Relaxed structures: I41/amd Sn(100) on Pm-3m HfIr3(111)

3 cells of Sn(100) on 2 of HfIr3(111), with [010] along [10-1]; the film is strained by +0.6% and −4.9% in the plane and +2.2% along its normal. The learned potential PET-MAD placed the film on the substrate, for up to three pairs of terminations. DFT then relaxed up to 6 Å on each side of the interface, with the rest of the substrate held and the rest of the film rigid, and the same atoms of each slab alone.

The interface (Hf12Ir36Sn24), relaxed in r2SCAN+rVV10:
72
Lattice="5.5522 0 0 0 9.6167 0 0 0 35.84" pbc="T T F"
Ir 0.001 1.603 6.563
Hf 2.778 1.599 6.588
Ir 1.383 3.999 6.562
Ir 4.164 4.003 6.562
Hf 0.002 6.408 6.588
Ir 2.777 6.412 6.563
Ir 1.388 8.812 6.562
Ir 4.159 8.808 6.562
Ir 1.391 0.806 8.779
Ir 4.162 0.802 8.779
Ir 2.775 3.201 8.778
Hf 5.546 3.208 8.765
Ir 1.386 5.61 8.779
Ir 4.167 5.614 8.779
Hf 2.77 8.017 8.765
Ir 5.551 8.009 8.778
Hf 0 0 11.05
Ir 2.776 0 11.05
Ir 1.388 2.404 11.05
Ir 4.164 2.404 11.05
Ir 0 4.808 11.05
Hf 2.776 4.808 11.05
Ir 1.388 7.213 11.05
Ir 4.164 7.213 11.05
Ir 0 1.601 13.337
Hf 2.774 1.595 13.295
Ir 1.382 3.999 13.32
Ir 4.167 4.001 13.333
Ir 2.776 6.412 13.332
Hf 5.55 6.407 13.293
Ir 1.391 8.81 13.336
Ir 4.159 8.808 13.325
Ir 1.401 0.804 15.597
Ir 4.165 0.795 15.584
Hf 0.019 3.211 15.627
Ir 2.776 3.198 15.569
Ir 1.387 5.603 15.567
Ir 4.181 5.613 15.586
Ir 0.001 8.011 15.581
Hf 2.794 8.021 15.63
Hf 2.783 4.803 17.706
Hf 0.01 9.611 17.735
Ir 4.133 2.384 17.763
Ir 1.363 7.181 17.764
Ir 1.403 2.403 17.939
Ir 0.008 4.809 17.949
Ir 4.178 7.202 17.937
Ir 2.788 9.616 17.967
Sn 1.38 4.046 20.249
Sn 1.438 0.891 20.299
Sn 4.241 2.321 20.337
Sn 4.169 5.59 20.265
Sn 1.353 7.373 20.334
Sn 4.117 8.75 20.274
Sn 1.372 3.942 23.229
Sn 4.19 5.727 23.232
Sn 4.171 8.926 23.243
Sn 1.409 0.741 23.252
Sn 4.146 2.531 23.286
Sn 1.398 7.138 23.285
Sn 1.398 0.953 26.24
Sn 4.173 2.308 26.24
Sn 1.398 4.158 26.24
Sn 4.173 5.514 26.24
Sn 1.398 7.364 26.24
Sn 4.173 8.719 26.24
Sn 1.398 0.725 29.218
Sn 4.173 2.542 29.22
Sn 1.398 3.93 29.218
Sn 4.173 5.747 29.22
Sn 1.398 7.136 29.218
Sn 4.173 8.953 29.22

The strained slab of I41/amd Sn(100) alone (Sn24), relaxed in r2SCAN+rVV10:
24
Lattice="5.5522 0 0 0 9.6167 0 0 0 22.4" pbc="T T F"
Sn 1.402 0.837 6.832
Sn 4.179 2.408 6.829
Sn 1.403 4.043 6.83
Sn 4.179 5.614 6.831
Sn 1.402 7.249 6.833
Sn 4.178 8.819 6.83
Sn 1.402 0.802 9.722
Sn 4.178 2.442 9.72
Sn 1.402 4.007 9.721
Sn 4.178 5.648 9.721
Sn 1.402 7.213 9.723
Sn 4.178 8.854 9.721
Sn 1.402 0.944 12.692
Sn 4.177 2.3 12.691
Sn 1.402 4.15 12.692
Sn 4.177 5.505 12.691
Sn 1.402 7.356 12.692
Sn 4.177 8.711 12.691
Sn 1.402 0.716 15.669
Sn 4.177 2.533 15.671
Sn 1.402 3.922 15.669
Sn 4.177 5.739 15.671
Sn 1.402 7.127 15.669
Sn 4.177 8.944 15.671
